Relaxed structures: R-3m NiBr2(0001) on P3221 SiO2(10-10)

9 cells of NiBr2(0001) on 4 of SiO2(10-10), with [2-1-10] along [0001]; the film is strained by +3.0% and −1.5% in the plane and −0.8% along its normal. The learned potential PET-MAD placed the film on the substrate, for up to three pairs of terminations. DFT then relaxed up to 6 Å on each side of the interface, with the rest of the substrate held and the rest of the film rigid, and the same atoms of each slab alone.

The interface (54 Br, 27 Ni, 120 O and 60 Si atoms), relaxed in r2SCAN+rVV10:
261
Lattice="0 10.7655 0 -9.748 -5.3827 0 0 0 51.84" pbc="T T F"
O -5.275 -0.878 6.521
O -5.275 4.505 6.521
O -0.401 4.505 6.521
O -0.401 9.888 6.521
Si -4.905 -1.629 7.772
Si -4.905 3.753 7.772
Si -0.031 3.753 7.772
Si -0.031 9.136 7.772
O -5.613 -2.964 8.314
O -5.613 2.419 8.314
O -0.739 2.419 8.314
O -0.739 7.802 8.314
O -8.673 -1.187 8.868
O -3.799 -1.187 8.868
O -8.673 4.196 8.868
O -3.799 4.196 8.868
O -7.62 -4.205 9.458
O -7.62 1.178 9.458
O -2.746 1.178 9.458
O -2.746 6.56 9.458
Si -6.153 1.794 9.703
Si -1.279 1.794 9.703
Si -6.153 7.177 9.703
Si -1.279 7.177 9.703
Si -8.588 -0.003 9.979
Si -3.714 -0.002 9.979
Si -8.588 5.38 9.979
Si -3.714 5.38 9.979
O -5.193 0.599 10.21
O -0.319 0.599 10.21
O -5.193 5.982 10.21
O -0.319 5.982 10.21
O -6.186 -2.411 10.806
O -6.186 2.972 10.806
O -1.312 2.972 10.806
O -1.312 8.355 10.806
O -8.052 -0.623 11.363
O -3.178 -0.623 11.363
O -8.052 4.76 11.363
O -3.178 4.76 11.363
Si -7.129 -1.804 11.966
Si -7.129 3.578 11.966
Si -2.255 3.579 11.966
Si -2.255 8.961 11.966
O -8.072 -2.987 12.53
O -8.072 2.396 12.53
O -3.198 2.396 12.53
O -3.198 7.778 12.53
O -6.204 -1.19 13.131
O -6.204 4.193 13.131
O -1.33 4.193 13.131
O -1.33 9.575 13.131
O -5.219 1.19 13.699
O -0.345 1.19 13.699
O -5.219 6.573 13.699
O -0.345 6.573 13.699
Si -8.616 -3.588 13.925
Si -8.616 1.794 13.925
Si -3.742 1.794 13.925
Si -3.742 7.177 13.925
Si -6.179 0 14.225
Si -1.305 0 14.225
Si -6.179 5.383 14.225
Si -1.305 5.383 14.225
O -7.656 0.604 14.451
O -2.782 0.604 14.451
O -7.656 5.987 14.451
O -2.782 5.987 14.451
O -8.641 -2.398 15.019
O -8.641 2.984 15.019
O -3.767 2.984 15.019
O -3.767 8.367 15.019
O -5.636 -0.604 15.617
O -5.636 4.779 15.617
O -0.762 4.779 15.617
O -0.762 10.161 15.617
Si -9.575 -1.794 16.186
Si -4.701 -1.794 16.186
Si -9.575 3.589 16.186
Si -4.701 3.589 16.186
O -5.636 -2.984 16.754
O -5.636 2.398 16.754
O -0.762 2.398 16.754
O -0.762 7.781 16.754
O -8.641 -1.19 17.352
O -3.767 -1.19 17.352
O -8.641 4.193 17.352
O -3.767 4.193 17.352
O -7.656 -4.193 17.92
O -7.656 1.19 17.92
O -2.782 1.19 17.92
O -2.782 6.573 17.92
Si -6.179 1.794 18.146
Si -1.305 1.794 18.146
Si -6.179 7.177 18.146
Si -1.305 7.177 18.146
Si -8.616 0 18.446
Si -3.742 0 18.446
Si -8.616 5.383 18.446
Si -3.742 5.383 18.446
O -5.219 0.604 18.672
O -0.345 0.604 18.672
O -5.219 5.987 18.672
O -0.345 5.987 18.672
O -6.204 -2.398 19.24
O -6.204 2.984 19.24
O -1.33 2.984 19.24
O -1.33 8.367 19.24
O -8.073 -0.604 19.838
O -3.199 -0.604 19.838
O -8.073 4.779 19.838
O -3.199 4.779 19.838
Si -7.138 -1.794 20.407
Si -7.138 3.588 20.407
Si -2.264 3.588 20.407
Si -2.264 8.971 20.407
O -8.073 -2.984 20.975
O -8.073 2.398 20.975
O -3.199 2.398 20.975
O -3.199 7.781 20.975
O -6.204 -1.19 21.573
O -6.204 4.193 21.573
O -1.33 4.193 21.573
O -1.33 9.575 21.573
O -5.219 1.19 22.141
O -0.345 1.19 22.141
O -5.219 6.573 22.141
O -0.345 6.573 22.141
Si -8.616 -3.588 22.367
Si -8.616 1.794 22.367
Si -3.742 1.794 22.367
Si -3.742 7.177 22.367
Si -6.202 0.018 22.639
Si -6.206 5.404 22.632
Si -1.275 -0.034 22.712
Si -1.275 5.348 22.712
O -7.669 0.602 22.889
O -2.757 0.626 22.929
O -7.674 5.98 22.879
O -2.757 6.008 22.932
O -8.649 3.032 23.344
O -8.623 -2.349 23.354
O -3.784 2.973 23.548
O -3.761 8.38 23.529
O -5.6 -0.487 24.033
O -5.603 4.903 24.024
O -0.812 4.607 24.087
O -0.817 9.999 24.095
Si -9.458 -1.866 24.649
Si -4.724 3.732 24.639
Si -4.635 -1.589 24.651
Si -9.435 3.55 24.651
O -5.711 2.604 25.236
O -5.546 -2.721 25.339
O -8.231 4.359 25.341
O -0.28 2.174 25.372
O -8.302 -1.098 25.45
O -0.201 7.636 25.474
O -3.812 -0.678 25.817
O -3.96 4.567 25.882
Si -3.539 5.91 26.646
Si -3.471 0.641 26.659
Si -6.163 2.183 26.743
O -2.019 6.188 26.663
Si -6.1 -3.165 26.804
O -6.901 0.765 26.809
Si -7.867 4.886 26.809
O -6.89 6.202 26.758
Si -7.928 -0.539 26.907
O -1.986 0.998 26.91
Si -0.351 1.603 26.97
Si -0.502 6.973 27.01
O -4.579 1.644 27.213
O -9.281 5.555 27.277
O -4.571 6.927 27.307
O -6.865 -1.835 27.415
O -9.281 0.27 27.351
O -6.923 3.534 27.356
O -0.021 2.777 27.913
O -0.613 8.072 28.071
Br -8.455 -4.508 30.441
Br -5.223 -2.707 30.43
Br -8.465 -0.912 30.445
Br -1.986 -0.906 30.408
Br -5.229 0.873 30.426
Br -2.003 2.671 30.434
Br -5.208 4.47 30.401
Br -1.988 6.247 30.419
Br -8.451 2.669 30.453
Ni -7.387 -2.71 31.847
Ni -4.113 -0.911 31.846
Ni -0.894 0.876 31.829
Ni -4.116 2.673 31.846
Ni -7.393 4.461 31.85
Ni -0.894 4.464 31.831
Ni -4.119 6.256 31.839
Ni -0.875 8.057 31.8
Ni -7.398 0.879 31.86
Br -9.546 -2.712 33.244
Br -9.557 0.88 33.246
Br -9.554 4.464 33.243
Br -6.28 6.258 33.246
Br -3.031 8.055 33.235
Br -6.282 -0.92 33.254
Br -3.043 0.878 33.26
Br -6.276 2.674 33.253
Br -3.044 4.469 33.257
Br -7.449 -2.712 36.494
Br -4.199 -0.917 36.494
Br -7.449 0.877 36.494
Br -0.95 0.877 36.494
Br -4.199 2.671 36.494
Br -7.449 4.465 36.494
Br -0.95 4.465 36.494
Br -4.199 6.26 36.494
Br -0.95 8.054 36.494
Ni -9.615 -2.712 37.901
Ni -6.365 -0.917 37.901
Ni -9.615 0.877 37.901
Ni -3.116 0.877 37.901
Ni -6.365 2.671 37.901
Ni -9.615 4.465 37.901
Ni -3.116 4.465 37.901
Ni -6.365 6.26 37.901
Ni -3.116 8.054 37.901
Br -8.532 -4.506 39.309
Br -5.282 -2.712 39.309
Br -8.532 -0.917 39.309
Br -2.033 -0.917 39.309
Br -5.282 0.877 39.309
Br -8.532 2.671 39.309
Br -2.033 2.671 39.309
Br -5.282 4.465 39.309
Br -2.033 6.26 39.309
Br -9.615 -2.712 42.515
Br -6.365 -0.917 42.515
Br -9.615 0.877 42.515
Br -3.116 0.877 42.515
Br -6.365 2.671 42.515
Br -9.615 4.465 42.515
Br -3.116 4.465 42.515
Br -6.365 6.26 42.515
Br -3.116 8.054 42.515
Ni -8.532 -4.506 43.922
Ni -5.282 -2.712 43.922
Ni -8.532 -0.917 43.922
Ni -2.033 -0.917 43.922
Ni -5.282 0.877 43.922
Ni -8.532 2.671 43.922
Ni -2.033 2.671 43.922
Ni -5.282 4.465 43.922
Ni -2.033 6.26 43.922
Br -7.449 -2.712 45.33
Br -4.199 -0.917 45.33
Br -7.449 0.877 45.33
Br -0.95 0.877 45.33
Br -4.199 2.671 45.33
Br -7.449 4.465 45.33
Br -0.95 4.465 45.33
Br -4.199 6.26 45.33
Br -0.95 8.054 45.33

The strained slab of R-3m NiBr2(0001) alone (54 Br and 27 Ni atoms), relaxed in r2SCAN+rVV10:
81
Lattice="0 10.7655 0 -9.748 -5.3827 0 0 0 28" pbc="T T F"
Br -8.468 -4.505 6.572
Br -5.219 -2.711 6.572
Br -8.468 -0.917 6.572
Br -1.97 -0.917 6.572
Br -5.219 0.878 6.572
Br -8.468 2.672 6.572
Br -1.97 2.672 6.572
Br -5.219 4.466 6.572
Br -1.97 6.26 6.572
Ni -7.385 -2.711 7.979
Ni -4.136 -0.917 7.979
Ni -7.385 0.878 7.979
Ni -0.886 0.878 7.979
Ni -4.136 2.672 7.979
Ni -7.385 4.466 7.979
Ni -0.886 4.466 7.979
Ni -4.136 6.26 7.979
Ni -0.886 8.055 7.979
Br -9.551 -2.711 9.386
Br -6.302 -0.917 9.386
Br -9.551 0.878 9.386
Br -3.053 0.878 9.386
Br -6.302 2.672 9.386
Br -9.551 4.466 9.386
Br -3.053 4.466 9.386
Br -6.302 6.26 9.386
Br -3.053 8.055 9.386
Br -7.385 -2.711 12.593
Br -4.136 -0.917 12.593
Br -7.385 0.878 12.593
Br -0.886 0.878 12.593
Br -4.136 2.672 12.593
Br -7.385 4.466 12.593
Br -0.886 4.466 12.593
Br -4.136 6.26 12.593
Br -0.886 8.055 12.593
Ni -9.551 -2.711 14
Ni -6.302 -0.917 14
Ni -9.551 0.878 14
Ni -3.053 0.878 14
Ni -6.302 2.672 14
Ni -9.551 4.466 14
Ni -3.053 4.466 14
Ni -6.302 6.26 14
Ni -3.053 8.055 14
Br -8.468 -4.505 15.407
Br -5.219 -2.711 15.407
Br -8.468 -0.917 15.407
Br -1.97 -0.917 15.407
Br -5.219 0.878 15.407
Br -8.468 2.672 15.407
Br -1.97 2.672 15.407
Br -5.219 4.466 15.407
Br -1.97 6.26 15.407
Br -9.551 -2.711 18.614
Br -6.302 -0.917 18.614
Br -9.551 0.878 18.614
Br -3.053 0.878 18.614
Br -6.302 2.672 18.614
Br -9.551 4.466 18.614
Br -3.053 4.466 18.614
Br -6.302 6.26 18.614
Br -3.053 8.055 18.614
Ni -8.468 -4.505 20.021
Ni -5.219 -2.711 20.021
Ni -8.468 -0.917 20.021
Ni -1.97 -0.917 20.021
Ni -5.219 0.878 20.021
Ni -8.468 2.672 20.021
Ni -1.97 2.672 20.021
Ni -5.219 4.466 20.021
Ni -1.97 6.26 20.021
Br -7.385 -2.711 21.428
Br -4.136 -0.917 21.428
Br -7.385 0.878 21.428
Br -0.886 0.878 21.428
Br -4.136 2.672 21.428
Br -7.385 4.466 21.428
Br -0.886 4.466 21.428
Br -4.136 6.26 21.428
Br -0.886 8.055 21.428

The interface (54 Br, 27 Ni, 120 O and 60 Si atoms), relaxed in r2SCAN+rVV10:
261
Lattice="0 10.7655 0 -9.748 -5.3827 0 0 0 51.2" pbc="T T F"
O -8.764 -1.437 6.609
O -3.89 -1.437 6.609
O -8.764 3.945 6.609
O -3.89 3.945 6.609
O -6.995 0.761 6.848
O -2.122 0.761 6.848
O -6.995 6.143 6.848
O -2.122 6.143 6.848
Si -8.28 -0.218 7.398
Si -3.406 -0.218 7.398
Si -8.28 5.165 7.398
Si -3.406 5.165 7.398
Si -5.91 1.584 7.616
Si -1.036 1.584 7.616
Si -5.91 6.967 7.616
Si -1.036 6.967 7.616
O -9.342 -4.351 7.705
O -9.342 1.032 7.705
O -4.468 1.032 7.705
O -4.468 6.415 7.705
O -6.19 -2.581 8.56
O -6.19 2.802 8.56
O -1.316 2.802 8.56
O -1.316 8.185 8.56
O -7.778 -0.52 8.963
O -2.904 -0.52 8.963
O -7.778 4.863 8.963
O -2.904 4.863 8.963
Si -7.112 -1.796 9.658
Si -7.112 3.586 9.658
Si -2.238 3.586 9.658
Si -2.238 8.969 9.658
O -8.122 -2.913 10.233
O -8.122 2.47 10.233
O -3.248 2.47 10.233
O -3.248 7.852 10.233
O -6.176 -1.223 10.844
O -6.176 4.16 10.844
O -1.302 4.16 10.844
O -1.302 9.543 10.844
O -5.216 1.18 11.367
O -0.342 1.18 11.367
O -5.216 6.563 11.367
O -0.342 6.563 11.367
Si -8.619 -3.581 11.612
Si -8.619 1.802 11.612
Si -3.745 1.802 11.612
Si -3.745 7.185 11.612
Si -6.179 0 11.913
Si -1.305 0 11.913
Si -6.179 5.383 11.913
Si -1.305 5.383 11.913
O -7.656 0.604 12.139
O -2.782 0.604 12.139
O -7.656 5.987 12.139
O -2.782 5.987 12.139
O -8.641 -2.398 12.707
O -8.641 2.984 12.707
O -3.767 2.984 12.707
O -3.767 8.367 12.707
O -5.636 -0.604 13.305
O -5.636 4.779 13.305
O -0.762 4.779 13.305
O -0.762 10.161 13.305
Si -9.575 -1.794 13.874
Si -4.701 -1.794 13.874
Si -9.575 3.589 13.874
Si -4.701 3.589 13.874
O -5.636 -2.984 14.442
O -5.636 2.398 14.442
O -0.762 2.398 14.442
O -0.762 7.781 14.442
O -8.641 -1.19 15.04
O -3.767 -1.19 15.04
O -8.641 4.193 15.04
O -3.767 4.193 15.04
O -7.656 -4.193 15.608
O -7.656 1.19 15.608
O -2.782 1.19 15.608
O -2.782 6.573 15.608
Si -6.179 1.794 15.834
Si -1.305 1.794 15.834
Si -6.179 7.177 15.834
Si -1.305 7.177 15.834
Si -8.616 0 16.134
Si -3.742 0 16.134
Si -8.616 5.383 16.134
Si -3.742 5.383 16.134
O -5.219 0.604 16.36
O -0.345 0.604 16.36
O -5.219 5.987 16.36
O -0.345 5.987 16.36
O -6.204 -2.398 16.928
O -6.204 2.984 16.928
O -1.33 2.984 16.928
O -1.33 8.367 16.928
O -8.073 -0.604 17.526
O -3.199 -0.604 17.526
O -8.073 4.779 17.526
O -3.199 4.779 17.526
Si -7.138 -1.794 18.095
Si -7.138 3.588 18.095
Si -2.264 3.588 18.095
Si -2.264 8.971 18.095
O -8.073 -2.984 18.663
O -8.073 2.398 18.663
O -3.199 2.398 18.663
O -3.199 7.781 18.663
O -6.204 -1.19 19.261
O -6.204 4.193 19.261
O -1.33 4.193 19.261
O -1.33 9.575 19.261
O -5.219 1.19 19.829
O -0.345 1.19 19.829
O -5.219 6.573 19.829
O -0.345 6.573 19.829
Si -8.616 -3.588 20.055
Si -8.616 1.794 20.055
Si -3.742 1.794 20.055
Si -3.742 7.177 20.055
Si -6.179 0 20.355
Si -1.305 0 20.355
Si -6.179 5.383 20.355
Si -1.305 5.383 20.355
O -7.656 0.604 20.581
O -2.782 0.604 20.581
O -7.656 5.987 20.581
O -2.782 5.987 20.581
O -8.641 -2.398 21.149
O -8.641 2.984 21.149
O -3.767 2.984 21.149
O -3.767 8.367 21.149
O -5.63 -0.603 21.747
O -5.638 4.773 21.749
O -0.756 4.777 21.746
O -0.755 10.169 21.749
Si -9.597 -1.817 22.317
Si -4.719 -1.813 22.315
Si -9.602 3.565 22.307
Si -4.72 3.567 22.314
O -5.657 2.362 22.849
O -0.814 2.378 22.846
O -0.812 7.744 22.8
O -5.681 -2.999 22.853
O -8.697 -1.27 23.541
O -3.811 -1.259 23.526
O -8.713 4.12 23.54
O -3.818 4.143 23.524
O -7.681 1.097 23.932
O -2.827 1.127 23.986
O -7.696 6.51 23.954
O -2.839 6.549 23.986
Si -6.217 1.716 24.215
Si -1.362 1.759 24.231
Si -6.233 7.136 24.229
Si -1.353 7.146 24.198
Si -8.671 -0.004 24.579
Si -3.775 -0.031 24.593
Si -8.669 5.384 24.578
Si -3.785 5.384 24.578
O -0.414 5.95 24.707
O -5.256 0.56 24.772
O -0.395 0.594 24.763
O -5.263 5.978 24.771
O -1.442 8.39 25.244
O -6.374 -2.448 25.344
O -6.371 2.914 25.315
O -1.502 2.954 25.327
O -3.225 -0.651 25.984
O -8.126 -0.634 25.97
O -8.102 4.751 25.96
O -3.239 4.766 25.97
Si -7.756 3.193 26.095
Si -7.711 -2.161 26.211
Si -2.804 3.246 26.238
Si -2.642 8.652 26.292
O -8.656 2.1 26.629
O -8.515 -3.241 26.901
O -3.586 2.195 26.993
O -3.242 7.579 27.172
Br -8.157 -1.272 29.717
Br -4.931 0.508 29.704
Br -1.657 2.313 29.71
Br -4.933 4.102 29.705
Br -8.166 5.88 29.728
Br -1.674 5.886 29.704
Br -4.967 7.687 29.735
Br -1.671 9.486 29.683
Br -8.159 2.309 29.753
Ni -7.082 -3.082 31.142
Ni -3.854 -1.284 31.115
Ni -7.072 0.51 31.144
Ni -0.575 0.511 31.119
Ni -3.835 2.304 31.105
Ni -0.593 4.105 31.129
Ni -3.843 5.893 31.117
Ni -0.586 7.683 31.12
Ni -7.087 4.104 31.155
Br -9.248 -3.076 32.537
Br -9.249 0.511 32.539
Br -2.743 0.508 32.513
Br -5.978 2.304 32.545
Br -9.263 4.097 32.543
Br -2.752 4.098 32.527
Br -2.746 7.691 32.516
Br -5.993 -1.282 32.553
Br -5.99 5.891 32.555
Br -7.135 -3.079 35.777
Br -3.886 -1.285 35.777
Br -7.135 0.51 35.777
Br -0.636 0.509 35.777
Br -3.886 2.304 35.777
Br -7.135 4.098 35.777
Br -0.636 4.098 35.777
Br -3.886 5.892 35.777
Br -0.636 7.687 35.777
Ni -9.301 -3.079 37.185
Ni -6.052 -1.285 37.185
Ni -9.301 0.51 37.185
Ni -2.802 0.51 37.185
Ni -6.052 2.304 37.185
Ni -9.301 4.098 37.185
Ni -2.802 4.098 37.185
Ni -6.052 5.892 37.185
Ni -2.802 7.687 37.185
Br -8.218 -1.285 38.592
Br -4.969 0.51 38.592
Br -8.218 2.304 38.592
Br -1.719 2.304 38.592
Br -4.969 4.098 38.592
Br -8.218 5.892 38.592
Br -1.719 5.892 38.592
Br -4.969 7.687 38.592
Br -1.719 9.481 38.592
Br -9.301 -3.079 41.798
Br -6.052 -1.285 41.798
Br -9.301 0.51 41.798
Br -2.802 0.51 41.798
Br -6.052 2.304 41.798
Br -9.301 4.098 41.798
Br -2.802 4.098 41.798
Br -6.052 5.892 41.798
Br -2.802 7.687 41.798
Ni -8.218 -1.285 43.206
Ni -4.969 0.51 43.206
Ni -8.218 2.304 43.206
Ni -1.719 2.304 43.206
Ni -4.969 4.098 43.206
Ni -8.218 5.892 43.206
Ni -1.719 5.892 43.206
Ni -4.969 7.687 43.206
Ni -1.719 9.481 43.206
Br -7.135 -3.079 44.613
Br -3.886 -1.285 44.613
Br -7.135 0.51 44.613
Br -0.636 0.509 44.613
Br -3.886 2.304 44.613
Br -7.135 4.098 44.613
Br -0.636 4.098 44.613
Br -3.886 5.892 44.613
Br -0.636 7.687 44.613
